Relaxed structures from a DFT study of interstitial H near the interface of amorphous Al2O3 on amorphous InGaZnO4

They can include metastable forms and reference structures, such as a clean host or a free molecule. Learned potentials proposed many of the starting structures, and made any amorphous part.

A periodic cell (Al52Ga20HIn20O158Zn20, charge -1), relaxed in r2SCAN:
271
Lattice="11 0 0 0 11 0 0 0 25.6374" pbc="T T T"
O 7.623 9.523 0.174
O 0.297 9.916 0.175
Ga 8.318 3.757 0.307
In 2.544 3.948 0.478
O 5.707 7.186 0.609
Zn 3.584 0.542 0.704
Zn 7.171 0.318 0.833
In 9.443 9.09 1.047
O 5.797 3.251 1.139
Ga 5.686 5.298 1.109
O 8.947 5.346 1.064
In 3.559 7.542 1.11
O 1.374 7.727 1.099
O 3.825 5.421 1.194
In 10.942 6.141 1.182
O 3.078 2.224 1.616
O 9.089 2.66 1.584
O 3.337 9.792 1.562
O 0.392 0.952 1.702
Zn 10.996 2.881 1.657
Zn 1.452 9.671 1.83
O 0.949 4.473 2.135
O 5.789 0.312 2.287
O 8.735 10.679 2.349
O 9.629 7.549 2.514
Ga 5.749 2.138 2.554
O 6.376 5.545 2.856
Zn 8.43 5.837 2.963
Ga 10.326 0.314 3.058
O 4.281 7.684 3.091
Ga 2.807 2.047 3.426
Zn 8.836 2.893 3.507
O 0.347 9.734 3.455
In 4.24 9.879 3.49
O 1.034 6.721 3.652
O 7.138 2.104 3.768
O 4.558 2.696 3.88
Zn 4.978 4.716 4.02
Ga 1.305 4.877 3.962
Ga 10.712 7.977 3.973
O 2.845 0.357 4.08
In 7.346 10.951 4.13
O 9.375 4.572 4.217
O 1.547 3.005 4.302
Zn 2.851 7.119 4.297
In 6.026 7.335 4.317
O 10.062 1.481 4.439
O 6.011 9.401 4.42
O 3.174 5.185 4.554
O 7.936 6.886 4.976
Zn 1.559 10.201 5.023
O 2.932 8.853 5.113
O 8.763 10.064 5.412
Ga 5.661 2.44 5.512
O 6.166 4.231 5.527
Zn 0.101 2.981 5.66
O 10.657 8.144 5.77
O 6.52 0.897 5.908
O 0.831 4.941 5.883
In 8.307 4.974 5.961
O 5.014 6.829 6.119
In 9.746 0.564 6.446
In 2.762 4.122 6.436
O 4.086 2.373 6.588
In 8.645 8.252 6.575
O 0.816 10.78 6.728
Zn 0.27 6.554 6.765
In 3.845 8.313 6.944
O 9.669 2.672 6.978
Zn 2.678 0.959 7.108
O 1.456 2.571 7.172
O 4.102 10.426 7.319
Zn 5.653 5.419 7.366
O 9.389 6.319 7.389
O 1.726 7.698 7.621
In 6.304 10.842 7.66
O 7.399 4.453 7.787
O 7.001 8.838 7.777
Ga 0.788 9.314 7.89
O 8.396 0.433 8.095
O 4.001 4.545 8.077
In 8.052 2.566 8.477
O 6.037 1.88 8.617
Ga 4.377 2.725 8.551
O 10.09 9.059 8.63
In 0.215 3.081 8.8
Zn 8.501 5.539 9.016
O 3.268 1.21 9.127
O 4.165 8.347 9.061
Ga 3.827 10.247 9.228
O 5.934 6.137 9.263
O 1.913 9.793 9.358
O 10.868 1.179 9.617
O 9.394 3.823 9.626
Zn 2.244 7.632 9.59
In 6.296 8.175 9.648
O 5.625 10.422 9.866
In 9.299 10.892 9.937
O 1.714 3.893 9.99
Zn 1.574 0.544 10.12
Ga 9.985 7.901 10.14
O 8.316 7.069 10.245
Ga 4.683 5.281 10.284
O 4.56 3.406 10.388
O 0.5 6.941 10.403
Zn 6.069 1.316 10.546
O 8.022 1.493 10.572
O 3.199 6.401 10.756
Ga 2.89 2.981 11.167
O 9.778 9.371 11.314
In 9.184 2.837 11.64
In 1.263 5.34 11.573
O 2.171 1.391 11.717
O 3.378 9.341 11.823
Zn 7.52 6.242 11.937
O 5.436 5.911 11.995
Ga 4.226 7.495 11.963
O 5.892 8.474 11.974
O 10.943 3.71 12.151
O 5.207 1.225 12.254
Zn 5.036 10.32 12.293
O 8.13 4.503 12.407
O 2.845 4.204 12.523
O 10.125 1.139 12.808
Ga 0.952 1.289 13.068
Ga 9.798 8.895 13.09
O 8.308 7.702 13.232
Ga 2.289 9.113 13.308
Zn 4.367 4.876 13.386
O 0.56 8.249 13.432
O 3.263 7.337 13.506
Ga 5.925 2.026 13.697
O 0.66 5.557 13.689
Ga 6.696 8.423 13.748
O 7.774 2.176 13.841
Al -0.001 3.971 13.892
O 1.512 10.749 13.912
O 5.868 3.835 14.034
Al 7.761 4.036 14.061
O 6.279 10.179 14.056
O 0.993 2.595 14.349
O 9.489 9.9 14.583
Al 0.681 6.957 14.655
In 9.306 1.029 14.781
O 9.486 3.86 14.844
O 7.472 5.546 15.054
O 3.108 9.223 15.106
O 5.744 7.589 15.218
O 4.131 5.681 15.336
Al 3.663 7.499 15.307
O 5.321 1.426 15.388
O 10.231 7.209 15.611
Al 1.934 10.428 15.636
Al 6.204 10.91 15.652
O 3.069 3.381 15.848
Al 5.828 5.656 15.812
O 1.994 6.766 15.778
Al 8.672 6.455 16.027
Al 9.832 8.947 16.045
Al 1.394 2.515 16.103
Al 2.497 5.041 16.101
O 7.843 0.266 16.232
O 2.233 0.983 16.307
O 10.53 1.857 16.442
Al 4.597 2.735 16.409
O 0.708 4.25 16.401
O 8.199 8.2 16.366
O 0.463 9.653 16.375
Al 9.843 3.561 16.669
O 5.737 4.075 16.783
O 5.549 9.741 16.79
Al 6.512 8.188 16.913
O 8.072 2.788 17.215
O 8.927 5.127 17.205
O 3.983 7.669 17.283
O 6.629 6.362 17.374
Al 7.281 4.302 17.607
O 2.728 10.155 17.714
Al 7.913 1.136 17.762
Al 4.199 9.315 17.825
O 4.29 1.906 17.925
O 2.611 5.205 17.875
Al 2.63 1.031 18.146
O 1.534 2.517 18.108
Al 0.979 9.566 18.081
Al 2.746 6.881 18.303
O 10.281 3.468 18.523
Al 1.129 4.306 18.463
O 6.495 0.529 18.643
O 1.376 7.933 18.558
O 10.181 9.067 18.56
Al 10.888 1.774 18.696
O 6.747 8.483 18.705
O 9.323 0.795 18.766
O 0.106 5.734 18.842
O 0.855 0.168 18.862
Al 7.205 6.768 19.127
Al 9.462 5.019 19.199
O 7.456 4.708 19.327
O 8.935 6.806 19.345
Al 10.689 7.412 19.256
Al 5.115 1.497 19.458
O 4.566 9.344 19.62
Al 9.488 10.279 19.656
Al 6.394 9.964 19.76
O 3.338 0.874 19.896
O 3.463 6.756 19.924
O 1.852 4.238 20.281
O 5.951 6.376 20.341
O 0.426 1.875 20.492
O 5.965 2.79 20.451
O 7.992 10.155 20.505
Al 0.978 0.162 20.737
Al 6.157 4.609 20.747
Al 4.85 7.763 20.691
O 5.574 0.334 20.868
O 9.773 4.684 20.933
O 2.09 9.724 20.858
Al 3.772 10.464 20.941
Al 2.928 5.457 20.982
O 0.108 7.444 20.984
O 10.445 10.334 21.093
Al 1.3 3.012 21.432
O 6.201 8.744 21.472
O 4.368 4.59 21.624
Al 6.603 1.635 21.799
Al 0.059 5.758 21.8
Al 1.658 8.138 21.754
O 3.648 8.193 21.999
O 1.844 6.261 22.129
Al 7.585 9.603 22.131
O 8.254 2.337 22.229
O 7.176 4.854 22.281
Al 8.87 4.173 22.368
O 2.69 2.409 22.451
O 1.017 0.402 22.552
O 0.468 3.988 22.621
Al 4.14 3.314 22.837
O 3.887 10.888 22.765
Al 10.608 10.216 22.882
O 6.998 0.101 22.993
O 9.056 9.071 22.983
O 5.604 2.369 23.099
O 9.758 5.936 23.064
Al 2.483 0.822 23.304
O 0.761 8.806 23.255
Al 4.135 8.034 23.638
Al 6.665 5.731 23.718
O 4.967 6.379 23.683
Al 9.277 7.462 23.747
Al 5.376 10.869 23.767
Al 8.701 1.72 23.857
H 4.363 5.69 24.023
O 7.535 7.199 24.137
O 9.996 0.536 24.163
O 9.317 3.539 24.164
O 5.397 9.128 24.241
Al 0.102 3.945 24.314
O 4.081 3.638 24.578
O 2.833 8.032 24.749
O 2.174 0.564 24.97
Al 5.706 2.66 25.005
Al 1.034 8.374 25.002
O 6.706 4.6 25.067
O 5.157 0.874 25.198
O 7.506 1.963 25.171
O 0.98 5.179 25.179
O 10.251 7.656 25.209
Al 6.595 8.266 25.242
O 0.588 2.59 25.322
Al 0.457 0.753 25.483

A periodic cell (Al52Ga20HIn20O158Zn20, charge -1), relaxed in r2SCAN:
271
Lattice="11 0 0 0 11 0 0 0 25.6374" pbc="T T T"
O 7.586 9.471 0.158
O 0.283 9.909 0.191
Ga 8.274 3.75 0.306
In 2.557 3.9 0.485
O 5.662 7.152 0.57
Zn 3.569 0.506 0.688
Zn 7.044 0.249 0.767
O 8.969 5.336 1.023
In 9.41 9.071 1.035
O 5.811 3.211 1.139
Ga 5.666 5.271 1.057
In 10.953 6.132 1.136
In 3.548 7.492 1.086
O 1.37 7.717 1.097
O 3.811 5.367 1.251
O 3.319 9.762 1.55
O 3.076 2.17 1.622
O 9.065 2.667 1.586
O 0.371 0.945 1.721
Zn 10.966 2.873 1.69
Zn 1.443 9.641 1.848
O 0.952 4.471 2.085
O 5.76 0.274 2.3
O 8.72 10.636 2.355
O 9.626 7.524 2.49
Ga 5.728 2.103 2.552
O 6.38 5.529 2.812
Zn 8.427 5.81 2.92
Ga 10.302 0.283 3.063
O 4.272 7.662 3.073
Ga 2.792 2.013 3.427
Zn 8.806 2.871 3.508
O 0.335 9.71 3.458
In 4.228 9.852 3.478
O 1.032 6.7 3.638
O 7.114 2.075 3.769
O 4.54 2.675 3.874
Ga 1.306 4.859 3.931
Zn 4.973 4.692 3.966
Ga 10.701 7.946 3.955
O 2.838 0.33 4.097
In 7.33 10.921 4.121
O 1.496 2.982 4.24
O 9.361 4.557 4.195
Zn 2.85 7.092 4.286
In 6.017 7.307 4.294
O 10.035 1.461 4.437
O 5.994 9.373 4.425
O 3.17 5.153 4.534
O 7.926 6.879 4.963
Zn 1.546 10.167 5.024
O 2.922 8.824 5.104
O 8.752 10.048 5.41
Ga 5.662 2.43 5.495
O 6.158 4.225 5.495
Zn 0.097 2.971 5.644
O 10.648 8.121 5.752
O 6.51 0.881 5.901
O 0.833 4.925 5.862
In 8.293 4.971 5.937
O 5.004 6.811 6.106
In 9.739 0.548 6.437
In 2.766 4.123 6.429
O 4.089 2.371 6.58
In 8.637 8.237 6.562
Zn 0.266 6.537 6.748
O 0.807 10.765 6.723
In 3.844 8.301 6.933
O 9.679 2.655 6.979
Zn 2.682 0.95 7.088
O 1.461 2.561 7.149
O 4.093 10.415 7.311
Zn 5.648 5.409 7.352
O 9.383 6.305 7.375
O 1.72 7.686 7.614
In 6.298 10.83 7.652
O 7.392 4.44 7.765
O 6.995 8.827 7.771
Ga 0.786 9.302 7.888
O 8.388 0.425 8.086
O 3.997 4.54 8.075
In 8.048 2.557 8.463
Ga 4.374 2.716 8.541
O 6.033 1.871 8.61
O 10.085 9.046 8.617
In 0.213 3.066 8.78
Zn 8.492 5.528 8.999
O 3.262 1.203 9.12
O 4.161 8.336 9.052
Ga 3.819 10.238 9.218
O 5.935 6.123 9.257
O 1.909 9.784 9.356
O 10.864 1.173 9.618
O 9.389 3.815 9.614
Zn 2.243 7.621 9.581
In 6.292 8.164 9.638
O 5.614 10.413 9.867
In 9.295 10.881 9.922
O 1.712 3.874 9.98
Zn 1.571 0.537 10.117
Ga 9.981 7.886 10.124
O 8.313 7.056 10.237
Ga 4.681 5.272 10.279
O 4.56 3.397 10.381
O 0.498 6.929 10.394
Zn 6.067 1.312 10.534
O 8.021 1.482 10.567
O 3.197 6.394 10.754
Ga 2.891 2.969 11.159
O 9.782 9.361 11.297
In 9.182 2.832 11.625
In 1.263 5.325 11.555
O 2.171 1.38 11.718
O 3.375 9.336 11.825
Zn 7.518 6.237 11.929
O 5.434 5.904 11.993
Ga 4.222 7.488 11.964
O 5.889 8.467 11.974
O 10.942 3.701 12.141
O 5.207 1.219 12.244
Zn 5.04 10.314 12.264
O 8.135 4.501 12.407
O 2.846 4.194 12.515
O 10.132 1.142 12.815
Ga 0.958 1.285 13.075
Ga 9.801 8.887 13.067
O 8.307 7.702 13.229
Ga 2.296 9.12 13.316
Zn 4.366 4.868 13.386
O 0.569 8.253 13.427
O 3.268 7.34 13.515
Ga 5.929 2.017 13.684
O 0.661 5.55 13.673
Ga 6.695 8.426 13.743
O 7.776 2.177 13.838
Al 10.994 3.968 13.877
O 1.52 10.752 13.931
O 5.864 3.824 14.032
Al 7.756 4.035 14.058
O 6.279 10.18 14.056
O 0.986 2.598 14.356
Al 0.696 6.949 14.635
O 9.498 9.905 14.555
In 9.306 1.033 14.778
O 9.488 3.856 14.848
O 7.474 5.55 15.05
O 3.11 9.222 15.122
O 5.757 7.598 15.232
O 4.141 5.691 15.349
Al 3.663 7.501 15.316
O 5.323 1.428 15.377
O 10.237 7.203 15.577
Al 1.943 10.43 15.657
Al 6.199 10.91 15.65
O 3.077 3.397 15.846
Al 5.838 5.689 15.822
O 1.995 6.765 15.776
Al 8.679 6.462 16.014
Al 9.849 8.941 15.992
Al 1.407 2.533 16.102
Al 2.511 5.055 16.12
O 7.843 0.274 16.222
O 2.235 0.998 16.309
Al 4.616 2.755 16.387
O 0.716 4.263 16.412
O 8.228 8.211 16.372
O 0.455 9.655 16.392
O 10.54 1.865 16.473
Al 9.84 3.572 16.667
O 5.746 4.099 16.779
O 5.551 9.74 16.797
Al 6.54 8.205 16.926
O 8.072 2.796 17.221
O 8.929 5.144 17.204
O 3.988 7.658 17.32
O 6.653 6.384 17.381
Al 7.286 4.319 17.605
O 2.737 10.166 17.707
Al 7.913 1.136 17.758
Al 4.201 9.311 17.84
O 4.319 1.926 17.902
O 2.612 5.208 17.905
Al 2.65 1.057 18.137
O 1.552 2.545 18.114
Al 0.986 9.572 18.097
Al 1.096 4.321 18.438
Al 2.766 6.876 18.357
O 10.28 3.481 18.513
O 6.503 0.516 18.638
Al 10.883 1.775 18.636
O 1.41 7.946 18.577
O 10.227 9.055 18.645
O 6.781 8.501 18.713
O 0.865 0.191 18.845
O 9.323 0.781 18.756
O 0.08 5.751 18.799
Al 9.449 5.031 19.198
Al 7.222 6.787 19.154
O 7.474 4.737 19.32
Al 10.743 7.407 19.295
Al 5.149 1.515 19.434
O 8.96 6.829 19.441
O 4.556 9.333 19.637
Al 9.476 10.279 19.672
Al 6.392 9.955 19.776
O 3.369 0.927 19.87
O 3.41 6.739 20.018
O 5.929 6.375 20.323
O 6.034 2.777 20.423
O 1.732 4.326 20.354
O 0.399 1.898 20.452
O 7.989 10.161 20.531
Al 0.949 0.21 20.719
Al 6.177 4.602 20.748
Al 4.832 7.747 20.769
O 2.103 9.825 20.826
O 5.574 0.339 20.859
O 9.76 4.649 20.921
Al 3.799 10.536 20.922
Al 2.98 5.38 21.014
O 0.391 7.293 21.003
O 10.46 10.312 21.098
Al 1.266 2.988 21.442
O 6.182 8.756 21.474
O 4.391 4.488 21.561
Al 6.61 1.626 21.801
Al 0.055 5.64 21.79
Al 1.704 8.336 21.762
O 3.552 8.216 22.026
O 8.268 2.303 22.236
Al 7.577 9.587 22.151
O 7.187 4.831 22.271
O 2.678 2.449 22.446
Al 8.853 4.138 22.37
O 1.932 6.013 22.408
O 0.991 0.47 22.533
O 0.386 3.909 22.635
O 3.87 10.935 22.744
Al 4.153 3.317 22.878
Al 10.592 10.252 22.895
O 6.978 0.078 22.998
O 9.799 5.933 23.039
O 9.065 9.05 22.975
O 5.618 2.366 23.096
O 0.785 8.874 23.248
Al 2.466 0.858 23.301
H 2.029 5.79 23.354
O 5.008 6.405 23.466
Al 4.154 7.885 23.638
Al 6.562 5.734 23.679
Al 9.267 7.431 23.747
Al 5.347 10.82 23.755
Al 8.688 1.708 23.876
O 9.986 0.526 24.175
O 9.289 3.53 24.18
O 7.56 7.146 24.152
O 5.348 9.102 24.231
Al 0.068 3.905 24.339
O 4.04 3.456 24.632
O 2.801 7.954 24.721
O 2.151 0.547 24.958
Al 5.697 2.615 25.011
Al 1.038 8.394 25.006
O 6.671 4.582 25.054
O 1.036 5.162 25.086
O 5.18 0.806 25.211
O 7.49 1.932 25.173
O 10.278 7.651 25.18
Al 6.561 8.213 25.189
O 0.571 2.575 25.352
Al 0.447 0.743 25.513

A periodic cell (Al52Ga20HIn20O158Zn20, charge +1), relaxed in HSE06:
271
Lattice="11 0 0 0 11 0 0 0 25.6374" pbc="T T T"
O 7.577 9.447 0.207
O 0.257 9.897 0.226
Ga 8.289 3.737 0.305
In 2.58 3.906 0.492
O 5.668 7.169 0.597
Zn 6.91 0.208 0.671
Zn 3.543 0.513 0.667
O 8.999 5.313 1.043
In 9.4 9.055 1.05
Ga 5.67 5.289 1.06
In 10.966 6.117 1.112
In 3.56 7.496 1.074
O 1.378 7.701 1.104
O 5.814 3.209 1.163
O 3.818 5.375 1.262
O 3.059 2.176 1.629
O 9.066 2.677 1.617
O 3.327 9.77 1.564
O 0.374 0.936 1.731
Zn 10.972 2.867 1.654
Zn 1.452 9.636 1.833
O 0.94 4.466 2.125
O 5.775 0.266 2.306
O 9.656 7.507 2.498
O 8.783 10.549 2.463
Ga 5.779 2.086 2.557
O 6.38 5.556 2.832
Zn 8.443 5.78 2.906
Ga 10.347 0.265 3.087
O 4.292 7.676 3.067
Ga 2.829 2 3.431
Zn 8.827 2.84 3.53
O 0.39 9.699 3.481
In 4.257 9.857 3.457
O 1.073 6.693 3.676
O 7.142 2.023 3.794
O 4.582 2.647 3.876
Ga 1.359 4.855 3.938
Ga 10.745 7.94 3.935
Zn 5.005 4.657 3.971
O 2.88 0.32 4.102
In 7.367 10.893 4.133
O 9.296 4.541 4.243
O 1.587 2.988 4.306
Zn 2.888 7.089 4.276
In 6.012 7.317 4.287
O 6.014 9.374 4.398
O 10.09 1.438 4.472
O 3.212 5.149 4.548
O 7.888 6.897 5
Zn 1.594 10.154 5.031
O 2.964 8.812 5.114
Ga 5.686 2.394 5.501
O 6.175 4.19 5.507
O 8.744 10.061 5.491
Zn 0.126 2.964 5.67
O 10.623 8.097 5.723
O 6.558 0.867 5.931
O 0.866 4.912 5.867
In 8.242 5.005 5.941
O 5.037 6.83 6.114
In 2.787 4.052 6.385
In 9.765 0.536 6.472
O 4.125 2.328 6.583
In 8.652 8.224 6.561
Zn 0.281 6.54 6.715
O 0.816 10.737 6.719
In 3.863 8.301 6.927
O 9.727 2.598 7.019
Zn 2.728 0.947 7.121
O 1.487 2.544 7.178
O 4.138 10.399 7.29
Zn 5.633 5.406 7.387
O 9.392 6.305 7.358
O 1.728 7.706 7.608
In 6.367 10.815 7.663
O 7.423 4.441 7.771
O 7.056 8.812 7.798
Ga 0.822 9.32 7.926
O 3.993 4.502 8.003
O 8.437 0.422 8.132
In 8.084 2.558 8.482
O 6.083 1.889 8.642
Ga 4.417 2.725 8.555
O 10.132 9.064 8.648
In 0.247 3.019 8.818
Zn 8.552 5.514 9.001
O 4.194 8.334 9.021
O 3.333 1.178 9.124
Ga 3.883 10.232 9.182
O 5.918 6.119 9.282
O 1.975 9.781 9.357
O 10.973 1.1 9.566
O 9.426 3.784 9.613
Zn 2.264 7.613 9.576
In 6.292 8.146 9.637
O 5.699 10.382 9.774
O 1.69 3.9 9.997
In 9.374 10.913 9.954
Ga 9.99 7.905 10.143
Zn 1.671 0.515 10.176
O 8.332 7.055 10.221
O 4.533 3.442 10.368
Ga 4.707 5.301 10.379
O 0.498 6.938 10.392
Zn 6.142 1.234 10.541
O 8.094 1.477 10.583
O 3.222 6.442 10.773
Ga 2.883 3.024 11.176
O 9.755 9.376 11.303
In 1.241 5.35 11.579
O 2.186 1.435 11.745
In 9.174 2.84 11.703
O 3.381 9.375 11.877
O 5.446 5.942 12.038
Zn 7.544 6.269 11.964
Ga 4.225 7.529 11.999
O 5.892 8.494 11.958
O 5.277 1.219 12.235
O 10.93 3.729 12.163
O 8.131 4.52 12.41
Zn 4.999 10.338 12.418
O 2.861 4.269 12.498
O 10.158 1.159 12.836
Ga 0.981 1.31 13.117
Ga 9.8 8.92 13.091
O 8.299 7.749 13.211
Zn 4.359 4.902 13.449
O 0.557 8.275 13.435
Ga 2.289 9.132 13.36
O 3.273 7.366 13.538
Ga 5.956 2.042 13.69
O 0.638 5.588 13.662
O 7.805 2.204 13.812
Ga 6.691 8.438 13.762
Al 10.998 3.999 13.906
O 5.878 3.841 14.027
O 1.534 10.773 13.957
Al 7.761 4.069 14.073
O 6.249 10.184 14.081
O 1.012 2.642 14.362
O 9.493 9.933 14.572
Al 0.68 6.968 14.653
In 9.309 1.059 14.799
O 9.486 3.882 14.856
O 7.477 5.583 15.056
O 3.104 9.235 15.141
O 5.764 7.62 15.241
Al 3.654 7.516 15.347
O 5.328 1.454 15.368
O 4.149 5.715 15.371
O 10.217 7.227 15.582
Al 1.949 10.448 15.696
Al 6.188 10.934 15.676
Al 5.848 5.716 15.848
O 1.988 6.77 15.775
O 3.085 3.424 15.858
Al 9.847 8.961 16.009
Al 1.408 2.558 16.117
Al 2.507 5.072 16.146
Al 8.663 6.488 16.054
O 7.832 0.31 16.222
O 2.238 1.026 16.318
Al 4.622 2.778 16.397
O 0.716 4.282 16.411
O 8.225 8.244 16.388
O 0.452 9.669 16.404
O 10.534 1.888 16.451
Al 9.841 3.588 16.68
O 5.761 4.119 16.782
O 5.547 9.758 16.815
Al 6.54 8.23 16.947
O 8.08 2.811 17.236
O 8.929 5.157 17.219
O 3.977 7.674 17.328
O 6.67 6.409 17.386
Al 7.293 4.327 17.622
O 2.729 10.184 17.698
Al 7.918 1.153 17.77
O 4.328 1.942 17.905
O 2.601 5.227 17.922
Al 4.193 9.327 17.851
Al 2.655 1.079 18.142
O 1.546 2.56 18.119
Al 0.979 9.585 18.11
Al 2.762 6.891 18.377
O 10.286 3.495 18.521
Al 1.091 4.335 18.457
O 1.412 7.965 18.601
O 6.509 0.535 18.653
Al 10.888 1.79 18.659
O 6.764 8.508 18.732
O 10.228 9.065 18.652
O 9.332 0.79 18.756
O 0.081 5.765 18.821
O 0.867 0.202 18.858
Al 9.45 5.05 19.209
Al 7.224 6.798 19.171
O 7.467 4.758 19.332
Al 10.744 7.421 19.312
Al 5.153 1.532 19.44
O 8.961 6.843 19.447
O 4.549 9.354 19.647
Al 9.479 10.29 19.674
Al 6.389 9.972 19.788
O 3.381 0.945 19.865
O 3.423 6.744 20.025
O 6.028 2.798 20.44
O 1.737 4.334 20.368
O 5.938 6.394 20.353
O 0.405 1.906 20.464
O 7.991 10.168 20.532
Al 0.941 0.217 20.729
Al 6.18 4.621 20.769
Al 4.832 7.766 20.771
O 5.578 0.361 20.874
O 9.755 4.666 20.933
O 2.107 9.848 20.85
Al 3.799 10.561 20.919
Al 2.983 5.391 21.025
O 0.394 7.304 21.022
O 10.457 10.312 21.104
Al 1.268 2.998 21.45
O 6.169 8.788 21.487
O 4.39 4.506 21.596
Al 6.61 1.652 21.802
Al 0.058 5.647 21.794
Al 1.702 8.354 21.769
O 3.544 8.207 22.037
Al 7.58 9.603 22.148
O 8.267 2.32 22.25
O 7.189 4.835 22.298
Al 8.861 4.149 22.383
O 1.926 6.004 22.416
O 0.968 0.479 22.545
O 2.669 2.454 22.47
O 0.371 3.906 22.64
O 3.86 10.947 22.745
Al 4.151 3.315 22.888
Al 10.583 10.253 22.897
O 6.996 0.095 23.011
O 9.058 9.053 22.985
O 5.611 2.358 23.115
O 9.811 5.932 23.059
Al 2.447 0.853 23.3
O 0.778 8.88 23.266
H 2.037 5.777 23.353
O 5.023 6.435 23.533
Al 4.155 7.909 23.645
Al 6.568 5.74 23.7
Al 9.275 7.435 23.75
Al 5.347 10.841 23.722
Al 8.671 1.697 23.876
O 9.972 0.518 24.192
O 9.288 3.525 24.205
O 7.574 7.144 24.174
O 5.354 9.128 24.239
Al 0.07 3.884 24.339
O 4.048 3.455 24.649
O 2.808 7.982 24.742
O 2.129 0.523 24.957
Al 5.702 2.628 25.02
Al 1.035 8.4 25.013
O 6.677 4.597 25.093
O 1.045 5.12 25.119
O 5.182 0.799 25.213
O 7.485 1.941 25.184
O 10.276 7.649 25.199
Al 6.555 8.207 25.18
O 0.564 2.556 25.357
Al 0.426 0.729 25.51
